Relaxed point defects in Ga3AlP4 (P-43m)

Each is one defect in a periodic cell, named by the atoms that it adds and removes. Nearby atoms may have rearranged, and its site needn't be the most stable one. Unless it was free, the lattice is the bulk crystal's, which may come from another functional.

One Ga vacancy (Al8Ga23P32, net moment 1.5 μB), relaxed in r2SCAN:
63
Lattice="10.9199 0 0 0 10.9199 0 10.9199 10.9199 10.9199" pbc="T T T"
Ga 2.695 2.716 0.039
Ga 8.225 2.744 0.039
Al 10.906 5.422 0.041
Al 5.461 5.456 0.006
Ga 2.724 8.19 0.007
Ga 8.196 8.19 0.007
Al 5.459 10.924 0.006
Al 10.933 10.958 0.041
P 9.606 4.033 1.429
P 4.091 4.095 1.368
P 6.832 6.822 1.368
P 12.284 6.819 1.369
P 4.088 9.558 1.368
P 9.556 9.561 1.369
P 6.829 12.285 1.368
P 12.234 12.347 1.429
Ga 8.225 5.423 2.718
Ga 13.615 5.423 2.747
Ga 5.46 8.19 2.732
Ga 10.92 8.19 2.732
Ga 8.225 10.957 2.747
Ga 13.615 10.957 2.718
Ga 5.46 13.65 2.732
P 9.606 12.346 4.036
P 12.234 14.953 4.036
P 9.556 6.819 4.095
P 15.008 6.822 4.097
P 6.832 9.558 4.097
P 12.284 9.561 4.095
P 15.011 12.285 4.097
P 6.829 15.015 4.097
Al 10.906 10.958 5.424
Ga 8.225 13.636 5.425
Ga 13.615 13.664 5.425
Al 10.933 16.342 5.424
Ga 8.196 8.19 5.458
Ga 13.644 8.19 5.458
Al 5.461 10.924 5.458
Al 5.459 16.376 5.458
P 9.556 9.562 6.82
P 15.014 9.554 6.828
P 6.832 12.285 6.824
P 12.284 12.287 6.821
P 9.556 15.013 6.821
P 15.008 15.015 6.824
P 12.284 17.737 6.82
P 17.746 17.746 6.828
Ga 8.196 10.925 8.193
Ga 13.644 10.925 8.192
Ga 10.92 13.65 8.192
Ga 16.38 13.65 8.192
Ga 8.196 16.375 8.192
Ga 13.644 16.375 8.193
Ga 10.92 19.11 8.192
Ga 16.38 19.11 8.192
P 15.008 12.285 9.561
P 20.476 12.287 9.563
P 12.284 15.013 9.563
P 17.752 15.015 9.561
P 15.014 17.746 9.557
P 20.476 17.737 9.565
P 12.284 20.482 9.565
P 17.746 20.474 9.557
